Relaxed structures: Pn-3m SiC2N4(100) on P42/mnm GeO2(110)

2 cells of SiC2N4(100) on 5 of GeO2(110), with [010] along [1-11]; the film is strained by +4.8% and −3.2% in the plane and −1.4% along its normal. The learned potential PET-MAD placed the film on the substrate, for up to three pairs of terminations. DFT then relaxed up to 6 Å on each side of the interface, with the rest of the substrate held and the rest of the film rigid, and the same atoms of each slab alone.

The interface (24 C, 60 Ge, 48 N, 120 O and 12 Si atoms), relaxed in r2SCAN+rVV10:
264
Lattice="2.8753 6.2219 0 -11.5011 6.2219 0 0 0 50.4" pbc="T T F"
O -0.003 0.003 6.859
O -8.629 6.225 6.859
O -5.753 6.225 6.859
O -2.878 6.225 6.859
O -0.003 6.225 6.859
O -7.19 4.259 7.949
O -4.315 4.259 7.949
O -1.44 4.259 7.949
O 1.436 4.259 7.949
Ge -10.066 6.22 7.934
Ge -7.191 6.22 7.934
Ge -4.315 6.22 7.934
Ge -1.44 6.22 7.934
Ge 1.435 6.22 7.934
O -7.19 10.481 7.949
O -1.438 1.957 7.958
O -10.064 8.179 7.958
O -7.189 8.179 7.958
O -4.314 8.179 7.958
O -1.438 8.179 7.958
Ge -2.877 3.109 8.244
Ge -0.002 3.109 8.244
Ge -8.627 9.331 8.244
Ge -5.752 9.331 8.244
Ge -2.877 9.331 8.244
O -8.625 6.217 9.3
O -5.75 6.217 9.3
O -2.875 6.217 9.3
O 0 6.217 9.3
O -8.625 12.438 9.3
O -5.751 3.111 10.041
O -2.876 3.111 10.041
O -0.001 3.111 10.041
O -8.626 9.333 10.041
O -5.751 9.333 10.041
O -1.438 1.223 11.225
O -7.188 4.997 11.23
O -4.313 4.997 11.23
O -1.438 4.997 11.23
O 1.438 4.997 11.23
Ge -8.626 6.221 11.172
Ge -5.751 6.221 11.172
Ge -2.876 6.221 11.172
Ge 0 6.221 11.172
Ge 2.875 6.221 11.172
O -10.064 7.445 11.225
O -7.189 7.445 11.225
O -4.313 7.445 11.225
O -1.438 7.445 11.225
O -7.188 11.219 11.23
Ge -4.313 3.11 11.28
Ge -1.438 3.11 11.28
Ge 1.437 3.11 11.28
Ge -7.188 9.332 11.28
Ge -4.313 9.332 11.28
O -5.751 3.111 12.437
O -2.875 3.111 12.437
O 0 3.111 12.437
O -8.626 9.333 12.437
O -5.75 9.333 12.437
O 0 0 13.128
O -8.626 6.222 13.128
O -5.75 6.222 13.128
O -2.875 6.222 13.128
O 0 6.222 13.128
O -1.438 1.901 14.338
Ge -5.751 3.111 14.338
Ge -2.875 3.111 14.338
Ge 0 3.111 14.338
O -7.188 4.321 14.338
O -4.313 4.321 14.338
O -1.438 4.321 14.338
O 1.438 4.321 14.338
Ge -10.063 6.222 14.338
Ge -7.188 6.222 14.338
Ge -4.313 6.222 14.338
Ge -1.438 6.222 14.338
Ge 1.438 6.222 14.338
O -10.063 8.123 14.338
O -7.188 8.123 14.338
O -4.313 8.123 14.338
O -1.438 8.123 14.338
Ge -8.626 9.333 14.338
Ge -5.75 9.333 14.338
O -7.188 10.543 14.338
O 0 0 15.548
O -8.626 6.222 15.548
O -5.75 6.222 15.548
O -2.875 6.222 15.548
O 0 6.222 15.548
O -5.751 3.111 16.239
O -2.875 3.111 16.239
O 0 3.111 16.239
O -8.626 9.333 16.239
O -5.75 9.333 16.239
Ge 0 0 17.449
O -1.438 1.21 17.449
Ge -4.313 3.111 17.449
Ge -1.438 3.111 17.449
Ge 1.438 3.111 17.449
O -7.188 5.012 17.449
O -4.313 5.012 17.449
O -1.438 5.012 17.449
O 1.438 5.012 17.449
Ge -8.626 6.222 17.449
Ge -5.75 6.222 17.449
Ge -2.875 6.222 17.449
Ge 0 6.222 17.449
O -10.063 7.432 17.449
O -7.188 7.432 17.449
O -4.313 7.432 17.449
O -1.438 7.432 17.449
Ge -7.188 9.333 17.449
Ge -4.313 9.333 17.449
O -7.188 11.234 17.449
O -5.751 3.111 18.659
O -2.875 3.111 18.659
O 0 3.111 18.659
O -8.626 9.333 18.659
O -5.75 9.333 18.659
O 0 0 19.35
O -8.626 6.222 19.35
O -5.75 6.222 19.35
O -2.875 6.222 19.35
O 0 6.222 19.35
O -7.188 4.318 20.541
Ge -10.083 6.217 20.546
Ge -7.172 6.213 20.519
Ge -1.451 6.225 20.507
O -4.311 8.109 20.539
O -1.447 1.896 20.566
Ge -2.876 3.114 20.583
Ge -0.001 3.107 20.562
O -4.302 4.329 20.571
O -1.446 4.319 20.566
O 1.444 4.324 20.567
Ge -4.318 6.228 20.591
Ge 1.461 6.222 20.552
O -10.055 8.12 20.568
O -7.204 8.12 20.571
O -1.423 8.126 20.561
Ge -8.623 9.335 20.59
Ge -5.748 9.323 20.585
Ge -2.879 9.332 20.582
O -7.197 10.543 20.564
O -8.624 6.196 21.707
O -0.01 6.212 21.714
O 0 0.003 21.803
O -5.78 6.231 21.782
O -2.83 6.242 21.773
O 0.002 3.106 22.42
O -5.738 9.331 22.442
O -2.888 9.31 22.441
O -2.872 3.09 22.549
O -8.615 9.362 22.554
O -4.308 5.01 23.548
Ge -8.629 6.189 23.484
Ge 0.007 6.214 23.492
O -4.29 7.406 23.637
O -1.504 1.194 23.714
Ge -4.377 3.135 23.704
Ge -1.381 3.09 23.722
Ge 1.409 3.094 23.726
O 1.402 5.033 23.746
Ge -5.768 6.22 23.718
Ge -2.871 6.231 23.662
O -10.005 7.399 23.694
O -7.242 7.399 23.745
Ge -7.115 9.314 23.73
Ge 0.001 0.031 23.808
O -7.222 5.037 23.754
O -1.403 5.046 23.763
O -1.38 7.406 23.842
Ge -4.303 9.316 23.823
O -7.163 11.244 23.772
O 0.018 3.047 24.839
O -5.715 3.127 24.895
O -5.753 9.29 24.885
O -2.776 3.257 25.034
O -8.652 9.252 25.007
N -0.053 0.131 25.66
N -5.593 6.274 25.708
N -3.185 5.875 25.807
C -4.435 6.08 25.885
Si -2.666 4.277 26.347
C -8.609 11.643 26.414
Si -8.647 9.138 26.694
N -1.114 4.479 26.953
N -7.267 8.292 27.179
N -8.56 10.738 27.242
N -9.988 8.357 27.3
N -3.689 3.686 27.53
C -0.415 5.333 27.461
C -6.225 8.816 27.519
N -5.176 9.313 27.838
N 0.309 6.175 27.927
C -10.778 7.777 27.996
C -4.697 3.842 28.181
N -0.039 0.94 28.698
N -5.651 3.995 28.895
Si 1.352 6.553 29.225
Si -4.342 9.68 29.261
N -2.238 1.615 30.07
N -7.989 4.726 30.07
N 1.558 5.087 30.062
N -4.193 8.198 30.062
C -2.506 2.579 30.74
C 1.815 4.135 30.748
C -8.256 5.69 30.74
C -3.935 7.246 30.748
N -2.78 3.54 31.405
N -3.685 6.29 31.434
N -8.531 6.651 31.405
N -9.435 9.401 31.434
Si -3.223 4.91 32.299
Si -8.974 8.021 32.299
N -1.88 5.244 33.248
N -7.63 8.354 33.248
N -4.546 4.568 33.272
N -10.296 7.679 33.272
C 0.37 1.02 34.018
C -5.381 4.131 34.018
C -1.063 5.683 34.015
C -6.813 8.794 34.015
N -0.465 0.59 34.768
N -6.215 3.701 34.768
N -0.248 6.12 34.782
N -5.999 9.231 34.782
Si 1.088 6.462 35.737
Si -4.663 9.573 35.737
N -2.238 1.615 36.616
N -7.989 4.726 36.616
N 1.558 5.087 36.608
N -4.193 8.198 36.608
C -2.506 2.579 37.286
C 1.815 4.135 37.294
C -8.256 5.69 37.286
C -3.935 7.246 37.294
N -2.78 3.54 37.952
N -3.685 6.29 37.98
N -8.531 6.651 37.952
N -9.435 9.401 37.98
Si -3.275 4.897 38.807
Si -9.025 8.007 38.807
N -4.632 4.412 39.709
N -10.382 7.522 39.709
C -0.029 1.091 39.928
C -5.78 4.202 39.928
N -2.01 5.325 39.862
N -7.76 8.435 39.862
N -1.208 0.796 40.111
N -6.959 3.907 40.111
C -1.481 6.254 40.391
C -7.232 9.365 40.391
Si -2.325 1.636 41.046
Si -8.075 4.747 41.046
N -0.971 7.204 40.964
N -6.722 10.315 40.964
N -1.817 2.866 41.898
N -7.568 5.977 41.898
C -2.12 3.854 42.679
C -7.871 6.965 42.679
N -2.316 4.771 43.378
N -8.066 7.882 43.378

The strained slab of Pn-3m SiC2N4(100) alone (24 C, 48 N and 12 Si atoms), relaxed in r2SCAN+rVV10:
84
Lattice="2.8753 6.2219 0 -11.5011 6.2219 0 0 0 32" pbc="T T F"
N -9.2 9.299 7.222
C 1.293 3.871 7.401
N 0.395 4.618 7.541
N -7.293 7.325 7.689
C -6.143 7.092 7.829
N -4.912 6.9 7.933
Si -8.842 8.039 8.182
N -9.966 6.753 8.338
Si -3.882 5.85 8.637
N -2.342 6.24 8.939
C -11.004 6.684 8.957
N -4.421 4.349 9.09
C -5.541 3.882 9.294
N -0.554 0.38 9.548
C -1.285 6.021 9.542
N -3.73 9.599 9.495
N -8.489 8.454 9.857
N -0.3 5.876 10.181
C -7.352 8.629 10.214
N -6.198 8.724 10.564
Si 1.273 6.259 10.787
Si -4.689 9.307 10.902
N -1.914 1.462 11.676
N -7.664 4.572 11.676
N 1.882 4.934 11.668
N -3.869 8.044 11.668
C -2.181 2.426 12.346
C -7.932 5.537 12.346
C -3.611 7.092 12.354
C -9.362 10.204 12.354
N -2.456 3.387 13.011
N -3.36 6.136 13.04
N -8.207 6.498 13.011
N -9.111 9.248 13.04
Si -2.899 4.756 13.905
Si -8.65 7.867 13.905
N -4.221 4.415 14.877
N -1.555 5.09 14.854
N -9.972 7.526 14.877
N -7.306 8.201 14.854
C -5.057 3.977 15.624
C -0.739 5.53 15.62
C -10.807 7.088 15.624
C -6.489 8.64 15.62
N -0.141 0.436 16.374
N -5.891 3.547 16.374
N 0.076 5.967 16.388
N -5.674 9.078 16.388
Si 1.412 6.309 17.343
Si -4.338 9.42 17.343
N -1.914 1.462 18.222
N -7.664 4.572 18.222
N 1.882 4.934 18.214
N -3.869 8.044 18.214
C -2.181 2.426 18.892
C -7.932 5.537 18.892
C -3.611 7.092 18.9
C -9.362 10.204 18.9
N -2.456 3.387 19.558
N -3.36 6.136 19.586
N -8.207 6.498 19.558
N -9.111 9.248 19.586
Si -2.95 4.743 20.413
Si -8.701 7.854 20.413
N -4.307 4.258 21.315
N -10.058 7.369 21.315
C 0.295 0.938 21.534
C -5.456 4.049 21.534
N -1.686 5.171 21.468
N -7.436 8.282 21.468
N -0.884 0.642 21.717
N -6.634 3.753 21.717
C -1.157 6.101 21.997
C -6.908 9.211 21.997
N -0.647 7.051 22.57
N -6.398 10.162 22.57
Si -2.001 1.483 22.652
Si -7.751 4.594 22.652
N -1.493 2.713 23.504
N -7.244 5.824 23.504
C -1.796 3.701 24.285
C -7.547 6.812 24.285
N -1.991 4.618 24.984
N -7.742 7.729 24.984
